Relaxed crystal structures

ScTaS4 (P2/m), relaxed in vdW-DF3-opt2:
{"group": "P2/m", "cell": {"a": 6.18, "b": 3.513, "c": 5.685, "beta": 90.04}, "sites": [["Sc", "1a", 0, 0, 0], ["Ta", "1e", 0.5, 0.5, 0], ["S", "2m", 0.3438, 0, 0.2549], ["S", "2n", 0.1826, 0.5, 0.748]]}

Ta2PdS6 (C2/m), relaxed in vdW-DF3-opt2:
{"group": "C2/m", "cell": {"a": 11.796, "b": 3.261, "c": 9.946, "beta": 115.52}, "sites": [["Pd", "2a", 0, 0, 0], ["Ta", "4i", 0.6836, 0, 0.2923], ["S", "4i", 0.2197, 0, 0.127], ["S", "4i", 0.0101, 0, 0.2414], ["S", "4i", 0.3409, 0, 0.4596]]}

AgTaS3 (Cmcm), relaxed in vdW-DF3-opt2:
{"group": "Cmcm", "cell": {"a": 3.362, "b": 14.097, "c": 7.759}, "sites": [["Ag", "4a", 0, 0, 0], ["Ta", "4c", 0, 0.2625, 0.25], ["S", "4c", 0, 0.897, 0.25], ["S", "8f", 0, 0.6725, 0.0695]]}

ScTaSe2S2 (C2/m), relaxed in vdW-DF3-opt2:
{"group": "C2/m", "cell": {"a": 13.262, "b": 3.547, "c": 6.277, "beta": 115.98}, "sites": [["Sc", "2a", 0, 0, 0], ["Ta", "2d", 0, 0.5, 0.5], ["S", "4i", 0.1188, 0, 0.7693], ["Se", "4i", 0.3651, 0, 0.694]]}

Ta2Se3S3 (P21/m), relaxed in vdW-DF3-opt2:
{"group": "P2_1/m", "cell": {"a": 10.048, "b": 3.417, "c": 9.687, "beta": 105.48}, "sites": [["Ta", "2e", 0.1669, 0.25, 0.9482], ["Ta", "2e", 0.3016, 0.75, 0.3679], ["S", "2e", 0.1015, 0.75, 0.116], ["S", "2e", 0.3382, 0.75, 0.9252], ["S", "2e", 0.1136, 0.75, 0.748], ["Se", "2e", 0.3758, 0.25, 0.1956], ["Se", "2e", 0.4076, 0.25, 0.578], ["Se", "2e", 0.1205, 0.25, 0.4171]]}

TlTaS3 (Pnma), relaxed in vdW-DF3-opt2:
{"group": "Pnma", "cell": {"a": 9.196, "b": 3.494, "c": 14.249}, "sites": [["Tl", "4c", 0.4699, 0.25, 0.8293], ["Ta", "4c", 0.1608, 0.25, 0.0704], ["S", "4c", 0.2574, 0.25, 0.2159], ["S", "4c", 0.1882, 0.25, 0.4994], ["S", "4c", 0.0249, 0.25, 0.9]]}

TaSeS2 (P21/m), relaxed in vdW-DF3-opt2:
{"group": "P2_1/m", "cell": {"a": 11.062, "b": 3.397, "c": 8.864, "beta": 108.34}, "sites": [["Ta", "2e", 0.1335, 0.25, 0.9097], ["Ta", "2e", 0.3125, 0.75, 0.3659], ["S", "2e", 0.1066, 0.75, 0.1113], ["S", "2e", 0.2738, 0.75, 0.8486], ["S", "2e", 0.0452, 0.75, 0.6921], ["S", "2e", 0.1713, 0.25, 0.4321], ["Se", "2e", 0.3577, 0.25, 0.1595], ["Se", "2e", 0.43, 0.25, 0.5974]]}

TaSeS2 (P21/m), relaxed in vdW-DF3-opt2:
{"group": "P2_1/m", "cell": {"a": 9.926, "b": 3.406, "c": 9.508, "beta": 105.38}, "sites": [["Ta", "2e", 0.1746, 0.25, 0.9545], ["Ta", "2e", 0.2997, 0.75, 0.3655], ["S", "2e", 0.0979, 0.75, 0.1174], ["S", "2e", 0.3484, 0.75, 0.9313], ["S", "2e", 0.1222, 0.75, 0.7506], ["S", "2e", 0.365, 0.25, 0.2023], ["Se", "2e", 0.4058, 0.25, 0.5799], ["Se", "2e", 0.1163, 0.25, 0.419]]}

Ta2SeS5 (P21/m), relaxed in vdW-DF3-opt2:
{"group": "P2_1/m", "cell": {"a": 10.893, "b": 3.375, "c": 8.843, "beta": 108.98}, "sites": [["Ta", "2e", 0.1363, 0.25, 0.9114], ["Ta", "2e", 0.3201, 0.75, 0.3728], ["S", "2e", 0.1091, 0.75, 0.1138], ["S", "2e", 0.2794, 0.75, 0.851], ["S", "2e", 0.0461, 0.75, 0.6917], ["S", "2e", 0.1736, 0.25, 0.4359], ["S", "2e", 0.4308, 0.25, 0.5847], ["Se", "2e", 0.3647, 0.25, 0.1633]]}

Ta2Se3S3 (P21/m), no spin, relaxed in vdW-DF3-opt2:
{"group": "P2_1/m", "cell": {"a": 11.319, "b": 3.414, "c": 9.013, "beta": 109.12}, "sites": [["Ta", "2e", 0.1342, 0.25, 0.9179], ["Ta", "2e", 0.3149, 0.75, 0.3688], ["S", "2e", 0.1056, 0.75, 0.1149], ["S", "2e", 0.2753, 0.75, 0.8659], ["S", "2e", 0.0521, 0.75, 0.7021], ["Se", "2e", 0.1695, 0.25, 0.447], ["Se", "2e", 0.3542, 0.25, 0.1658], ["Se", "2e", 0.4318, 0.25, 0.5958]]}
